Relaxed crystal structures

Na4Cu2O3 (Cmcm), relaxed in r2SCAN+U:
{"group": "Cmcm", "cell": {"a": 15.691, "b": 5.175, "c": 5.926}, "sites": [["Cu", "8g", 0.0819, -0.0135, 0.25], ["O", "4c", 0, 0.2498, 0.25], ["O", "8g", 0.1684, 0.7372, 0.25], ["Na", "8e", 0.0841, 0.5, 0], ["Na", "8e", 0.2399, 0, 0]]}

Na9Cu7O8 (Amm2), relaxed in r2SCAN+U:
{"group": "Amm2", "cell": {"a": 4.617, "b": 12.988, "c": 12.315}, "sites": [["Na", "2a", 0, 0, 0], ["Na", "4d", 0, 0.1564, 0.4946], ["Na", "4d", 0, 0.1776, 0.166], ["Na", "4e", 0.5, 0.1609, 0.6691], ["Na", "4e", 0.5, 0.1822, 0.9924], ["Cu", "2a", 0, 0, 0.6909], ["Cu", "2b", 0.5, 0, 0.181], ["Cu", "2b", 0.5, 0, 0.4799], ["Cu", "4d", 0, 0.1549, 0.8342], ["Cu", "4e", 0.5, 0.141, 0.3294], ["O", "4d", 0, 0.1421, 0.6859], ["O", "4d", 0, 0.1663, 0.9796], ["O", "4e", 0.5, 0.1406, 0.4789], ["O", "4e", 0.5, 0.1417, 0.1798]]}

K4Cu3O2(BO3) (P21/m), relaxed in r2SCAN+U:
{"group": "P2_1/m", "cell": {"a": 5.495, "b": 12.194, "c": 7.293, "beta": 105.56}, "sites": [["K", "4f", 0.0961, 0.1084, 0.1726], ["K", "4f", 0.3792, 0.0883, 0.7887], ["Cu", "2e", 0.8795, 0.25, 0.789], ["Cu", "4f", 0.2308, 0.626, 0.4822], ["B", "2e", 0.5561, 0.25, 0.1791], ["O", "2e", 0.361, 0.25, 0.0206], ["O", "4f", 0.1294, 0.5988, 0.2256], ["O", "4f", 0.3479, 0.6487, 0.7408]]}

K4Cu3O2(BO3) (Pnma), relaxed in r2SCAN+U:
{"group": "Pnma", "cell": {"a": 14.04, "b": 12.202, "c": 5.492}, "sites": [["K", "8d", 0.0872, 0.1084, 0.0298], ["K", "8d", 0.8951, 0.0881, 0.4497], ["Cu", "4c", 0.8951, 0.25, 0.9471], ["Cu", "8d", 0.2594, 0.1259, 0.5599], ["B", "4c", 0.0895, 0.25, 0.4861], ["O", "4c", 0.0102, 0.25, 0.3475], ["O", "8d", 0.8879, 0.0988, 0.9427], ["O", "8d", 0.1297, 0.1487, 0.5537]]}

K4Cu3O2(BO3) (P-4), relaxed in r2SCAN+U:
{"group": "P-4", "cell": {"a": 13.039, "c": 5.482}, "sites": [["O", "4h", -0.0011, 0.2435, 0.046], ["B", "4h", 0.08, 0.2524, 0.1983], ["O", "4h", 0.1217, 0.1642, 0.3047], ["O", "4h", 0.1184, 0.3519, 0.2453], ["Cu", "4h", 0.2629, 0.1379, 0.2958], ["Cu", "4h", 0.2586, 0.3689, 0.2564], ["O", "4h", 0.4054, 0.1136, 0.305], ["O", "4h", 0.3972, 0.3909, 0.2533], ["Cu", "4h", 0.4097, 0.252, 0.2788], ["K", "4h", 0.0965, 0.1083, 0.767], ["K", "4h", 0.0863, 0.3874, 0.7306], ["K", "4h", 0.4099, 0.0985, 0.7953], ["K", "4h", 0.4097, 0.4001, 0.7551]]}

K4Cu3O2(BO3) (Pmmn), relaxed in r2SCAN+U:
{"group": "Pmmn", "origin": 2, "cell": {"a": 14.157, "b": 12.064, "c": 5.525}, "sites": [["K", "8g", 0.0754, 0.11, 0.0372], ["K", "8g", 0.8884, 0.0872, 0.4581], ["Cu", "4e", 0.25, 0.1464, 0.5842], ["Cu", "4e", 0.75, 0.0942, 0.9543], ["Cu", "4f", 0.8738, 0.25, 0.9517], ["B", "4f", 0.0798, 0.25, 0.5004], ["O", "4f", 0.002, 0.25, 0.3627], ["O", "8g", 0.1206, 0.1479, 0.5689], ["O", "8g", 0.8795, 0.0967, 0.9522]]}

K4Cu3O2(BO3) (P21/m), relaxed in r2SCAN+U:
{"group": "P2_1/m", "cell": {"a": 5.514, "b": 12.106, "c": 21.295, "beta": 84.76}, "sites": [["K", "4f", 0.0195, 0.1096, 0.0502], ["K", "4f", 0.4837, 0.0874, 0.9252], ["K", "4f", 0.9439, 0.1087, 0.2785], ["K", "4f", 0.3145, 0.0869, 0.4084], ["K", "4f", 0.1664, 0.1102, 0.6147], ["K", "4f", 0.5471, 0.0891, 0.7374], ["Cu", "2e", 0.981, 0.25, 0.9162], ["Cu", "2e", 0.8152, 0.25, 0.4046], ["Cu", "2e", 0.0369, 0.25, 0.7504], ["Cu", "4f", 0.5235, 0.1467, 0.1666], ["Cu", "4f", 0.7706, 0.1254, 0.4942], ["Cu", "4f", 0.0111, 0.0953, 0.8333], ["B", "2e", 0.4808, 0.25, 0.053], ["B", "2e", 0.4004, 0.25, 0.2803], ["B", "2e", 0.6358, 0.25, 0.6065], ["O", "2e", 0.3613, 0.25, 0.001], ["O", "2e", 0.2421, 0.25, 0.332], ["O", "2e", 0.482, 0.25, 0.6595], ["O", "4f", 0.5396, 0.1482, 0.0803], ["O", "4f", 0.4784, 0.1482, 0.253], ["O", "4f", 0.7124, 0.148, 0.5799], ["O", "4f", 0.9799, 0.0971, 0.9198], ["O", "4f", 0.8103, 0.0975, 0.4092], ["O", "4f", 0.0388, 0.0978, 0.7468]]}
